Relaxed surfaces of Sc5Ti4N7 (R-3m)

Miller indices refer to the conventional cell with roughly a = 3.1 Å, c = 67.4 Å. A slab's termination, or an adsorbate's site, needn't be the most stable one. Unless it was free, the lattice is the bulk crystal's, which may come from another functional.

A (1 0 -1 16) slab (35 N, 25 Sc and 20 Ti atoms), relaxed in r2SCAN:
80
Lattice="3.11 0 0 0 26.7167 0 0 0 24.7945" pbc="T T F"
Sc 0 0.149 7.604
N 1.555 1.62 7.568
N 1.555 25.126 7.588
Sc 0 3.256 7.658
N 1.555 4.821 7.683
Ti 0 23.9 7.683
Sc 0 6.405 7.781
N 1.555 8.021 7.836
Sc 0 9.565 7.942
N 1.555 11.23 8.003
N 0 19.833 8.016
Sc 0 12.71 8.133
Ti 1.555 18.491 8.077
N 1.555 14.49 8.226
Ti 1.555 21.248 8.227
Ti 0 15.767 8.457
Sc 1.555 1.571 9.818
N 0 3.141 9.825
Ti 1.555 25.249 9.756
N 0 26.68 9.781
Sc 1.555 4.712 9.912
N 0 6.308 9.96
Sc 1.555 7.879 10.056
N 0 9.472 10.118
Sc 1.555 11.039 10.243
Ti 0 19.813 10.165
N 1.555 21.281 10.244
N 0 12.635 10.292
Ti 0 22.746 10.297
Sc 1.555 14.185 10.464
N 0 15.84 10.471
Ti 1.555 17.292 10.632
Ti 0 26.692 11.907
N 1.555 1.387 12.051
Sc 0 3.017 12.078
N 1.555 4.599 12.151
Sc 0 6.184 12.211
N 1.555 7.762 12.314
Ti 1.555 21.254 12.308
Sc 0 9.34 12.397
N 0 22.698 12.397
N 1.555 10.918 12.481
Ti 1.555 24.142 12.486
Sc 0 12.496 12.584
N 1.555 14.081 12.644
Sc 0 15.662 12.717
N 1.555 17.292 12.744
Ti 0 18.704 12.888
Ti 1.555 1.387 14.163
N 0 2.839 14.323
Sc 1.555 4.495 14.331
N 0 6.044 14.502
Ti 0 22.65 14.498
Sc 1.555 7.64 14.551
N 1.555 24.115 14.551
Ti 0 25.583 14.63
N 0 9.207 14.676
Sc 1.555 10.8 14.739
N 0 12.371 14.834
Sc 1.555 13.968 14.883
N 0 15.538 14.969
Sc 1.555 17.108 14.977
N 0 18.716 15.014
Ti 1.555 20.147 15.038
Ti 0 2.913 16.337
N 1.555 4.189 16.569
Ti 1.555 24.148 16.568
Ti 1.555 0.188 16.718
Sc 0 5.969 16.662
N 1.555 7.449 16.791
N 0 25.563 16.779
Sc 0 9.114 16.853
N 1.555 10.658 16.959
Sc 0 12.275 17.014
N 1.555 13.858 17.112
Sc 0 15.423 17.136
Ti 0 21.496 17.112
N 1.555 17.059 17.226
Sc 0 18.531 17.191
N 1.555 20.27 17.206

A (1 0 -1 19) slab (35 N, 25 Sc and 20 Ti atoms), relaxed in r2SCAN with the first 27 atoms held:
80
Lattice="3.11 0 0 -1.555 28.2562 0 0 0 25.0089" pbc="T T F"
Ti 1.555 2.116 11.051
N 0 3.56 11.084
Ti 1.555 5.003 11.117
N 0 26.482 11.744
Ti 1.555 27.886 11.808
N 0 23.27 11.925
Sc 1.555 24.818 11.879
Sc 1.555 21.665 12.014
N 0 20.089 12.081
N 0 16.912 12.235
Sc 1.555 18.501 12.158
Sc 1.555 15.337 12.301
Sc 1.555 12.184 12.437
N 0 13.731 12.391
Ti 1.555 9.116 12.508
N 0 10.519 12.571
Ti 0 3.742 13.198
N 1.555 5.186 13.231
Ti 0 6.629 13.264
N 1.555 28.108 13.892
Ti 1.555 1.256 13.955
Sc 0 26.444 14.026
N 1.555 24.896 14.072
N 1.555 21.715 14.228
Sc 0 23.291 14.161
Sc 0 20.127 14.305
N 1.555 18.538 14.382
N 0 23.346 7.502
N 0 20.014 7.589
Sc 1.555 21.476 7.591
N 0 16.79 7.743
Sc 1.555 18.317 7.702
Ti 1.555 24.594 7.677
N 0 13.6 7.896
Sc 1.555 15.166 7.85
Sc 1.555 12.038 8.011
N 0 10.422 8.05
Sc 1.555 8.961 8.197
N 0 7.24 8.294
Ti 1.555 6.024 8.458
N 1.555 1.958 8.928
Ti 0 0.607 9.06
Ti 0 3.405 9.072
N 1.555 24.844 9.622
N 1.555 21.607 9.726
Ti 0 26.305 9.728
Sc 0 20.006 9.846
Sc 0 23.178 9.762
N 1.555 18.435 9.869
N 1.555 15.268 10.031
Sc 0 16.836 9.978
Sc 0 13.675 10.132
N 1.555 12.108 10.186
Sc 0 10.542 10.307
Ti 0 7.514 10.448
N 1.555 8.935 10.386
Sc 0 16.972 14.455
Sc 0 13.809 14.561
N 1.555 15.38 14.575
Ti 0 10.682 14.653
N 1.555 12.16 14.705
Ti 1.555 5.288 15.246
N 0 6.722 15.288
Ti 1.555 8.191 15.299
Ti 0 2.771 15.96
N 1.555 1.508 16.07
Sc 1.555 28.047 16.125
N 0 26.565 16.247
Sc 1.555 24.944 16.274
Sc 1.555 21.808 16.427
N 0 23.384 16.384
N 0 20.197 16.532
Sc 1.555 18.657 16.583
Ti 1.555 12.402 16.696
Sc 1.555 15.504 16.723
N 0 16.994 16.701
N 0 13.697 16.811
Ti 0 6.847 17.263
Ti 0 9.606 17.291
N 1.555 8.249 17.447

A (1 0 -1 10) slab (35 N, 25 Sc and 20 Ti atoms), relaxed in r2SCAN:
80
Lattice="3.11 0 0 0 24.2497 0 0 0 29.2191" pbc="T T F"
Ti 0 7.31 7.82
N 1.555 8.471 7.842
Sc 0 10.168 8.255
N 1.555 11.592 8.487
Sc 0 13.172 8.881
N 1.555 14.683 9.179
Ti 0 2.997 9.63
Sc 0 16.219 9.557
N 1.555 4.201 9.772
N 1.555 17.778 9.89
Ti 1.555 8.169 10.056
Ti 0 5.629 10.201
Sc 0 19.276 10.267
N 0 9.56 10.37
N 1.555 20.879 10.616
Sc 1.555 11.116 10.71
N 0 12.651 10.994
Sc 0 22.31 11.01
Sc 1.555 14.175 11.362
N 1.555 24.002 11.405
N 0 15.726 11.685
Ti 0 1.009 11.766
Ti 1.555 3.774 11.864
Sc 1.555 17.249 12.058
N 0 5.192 12.226
N 0 18.798 12.394
Ti 0 9.154 12.454
Ti 1.555 6.585 12.577
Sc 1.555 20.316 12.792
N 1.555 10.527 12.878
N 0 21.871 13.12
Sc 0 12.119 13.193
N 1.555 13.655 13.54
Sc 1.555 23.385 13.543
N 0 0.765 13.84
Sc 0 15.196 13.885
Ti 0 4.751 14.245
Ti 1.555 2.137 14.29
N 1.555 16.733 14.252
N 1.555 6.142 14.61
Sc 0 18.267 14.61
Ti 1.555 10.147 14.929
Ti 0 7.533 14.974
N 1.555 19.801 14.967
Sc 0 21.338 15.335
N 0 11.519 15.379
Sc 1.555 13.149 15.676
N 1.555 22.879 15.679
Sc 0 0.165 16.026
N 0 14.663 16.099
N 1.555 1.758 16.341
Sc 1.555 16.218 16.427
Ti 1.555 5.699 16.642
Ti 0 3.13 16.765
N 0 17.736 16.825
N 0 7.092 16.993
Sc 1.555 19.285 17.161
Ti 1.555 8.51 17.355
Ti 0 11.275 17.453
N 0 20.808 17.534
N 1.555 12.531 17.814
Sc 1.555 22.359 17.857
Sc 0 14.223 18.209
N 0 23.883 18.226
Sc 1.555 1.168 18.509
N 1.555 15.655 18.603
N 0 2.724 18.849
Ti 0 6.655 19.018
Sc 0 17.258 18.952
Ti 1.555 4.115 19.163
N 1.555 18.756 19.329
N 1.555 8.083 19.448
Ti 0 9.287 19.589
Sc 0 20.315 19.662
N 1.555 21.851 20.04
Sc 0 23.362 20.338
N 1.555 0.693 20.732
Sc 0 2.117 20.964
N 1.555 3.813 21.377
Ti 0 4.974 21.399
